Relaxed structures: R-3 MgPdF6(11-20) on P42/mnm GeO2(100)

1 cell of MgPdF6(11-20) on 3 of GeO2(100), with [1-10-1] along [01-1]; the film is strained by +2.5% and −2.4% in the plane and +0.5% along its normal. The learned potential PET-MAD placed the film on the substrate, for up to three pairs of terminations. DFT then relaxed up to 6 Å on each side of the interface, with the rest of the substrate held and the rest of the film rigid, and the same atoms of each slab alone.

The strained slab of R-3 MgPdF6(11-20) alone (48 F, 8 Mg and 8 Pd atoms), relaxed in r2SCAN+rVV10:
64
Lattice="2.8753 4.3996 0 -5.7505 4.3996 0 0 0 34.56" pbc="T T F"
F -0.951 6.63 7.002
F -2.366 4.524 7.665
F 0.352 4.466 7.957
Pd -1.125 5.6 8.536
Mg 1.564 3.369 8.914
F -2.596 6.76 9.053
F 0.281 2.123 9.55
F -2.683 2.287 9.498
F -1.263 4.522 10.183
F -4.123 4.439 10.447
F 1.781 4.458 10.448
Mg -2.546 3.377 11.085
Pd 0.276 1.149 11.208
F -1.087 2.276 11.92
F -4.114 6.658 11.953
F -1.046 6.666 12.06
F -5.497 4.502 12.787
F -2.468 4.485 12.766
F 0.255 4.46 12.9
Mg 1.738 3.365 13.618
Pd -1.136 5.563 13.619
F -2.513 6.683 14.338
F -2.65 2.232 14.443
F 0.384 2.24 14.485
F -1.219 4.486 15.194
F 1.818 4.49 15.239
F -4.075 4.442 15.34
Pd 0.301 1.163 16.061
Mg -2.575 3.365 16.06
F -1.076 2.283 16.78
F -4.088 6.632 16.885
F -1.053 6.639 16.927
F -5.532 4.486 17.636
F -2.495 4.49 17.681
F 0.238 4.442 17.782
Mg 1.738 3.365 18.502
Pd -1.136 5.563 18.503
F -2.513 6.683 19.222
F -2.65 2.232 19.327
F 0.384 2.24 19.369
F -1.219 4.486 20.078
F 1.818 4.49 20.123
F -4.075 4.442 20.225
Pd 0.301 1.163 20.945
Mg -2.575 3.365 20.944
F -1.095 2.264 21.675
F -4.106 6.634 21.803
F -1.095 6.615 21.776
F -5.528 4.469 22.519
F -2.482 4.459 22.638
F 0.251 4.433 22.654
Pd -1.108 5.573 23.361
Mg 1.735 3.348 23.457
F -2.594 2.26 24.101
F -2.454 6.695 24.134
F 0.452 2.211 24.422
F -1.095 4.618 25.044
F 1.87 4.431 25.069
Mg -2.374 3.356 25.612
F -3.971 4.38 25.562
Pd 0.283 1.126 26.058
F -1.212 2.248 26.608
F -4.27 6.621 26.961
F 0.043 0.097 27.582
